Relaxed surfaces of Mn5CdSb3 (P4/nmm)

Miller indices refer to the conventional cell with roughly a = 4.2 Å, c = 19.8 Å. A slab's termination, or an adsorbate's site, needn't be the most stable one. Unless it was free, the lattice is the bulk crystal's, which may come from another functional.

A (001) slab (2 Cd, 10 Mn and 6 Sb atoms, net moment 4.6 μB), relaxed in r2SCAN:
18
Lattice="4.3196 0 0 0 4.3196 0 0 0 31.0434" pbc="T T F"
Sb 3.24 3.24 7.246
Cd 1.08 1.08 7.258
Mn 3.24 1.08 9.165
Mn 1.08 3.24 9.165
Sb 1.08 1.08 10.94
Mn 3.24 3.24 10.98
Mn 1.08 1.08 13.725
Sb 3.24 3.24 13.78
Mn 3.24 1.08 15.522
Mn 1.08 3.24 15.522
Sb 1.08 1.08 17.264
Mn 3.24 3.24 17.318
Mn 1.08 1.08 20.064
Sb 3.24 3.24 20.103
Mn 3.24 1.08 21.879
Mn 1.08 3.24 21.879
Sb 1.08 1.08 23.798
Cd 3.24 3.24 23.785
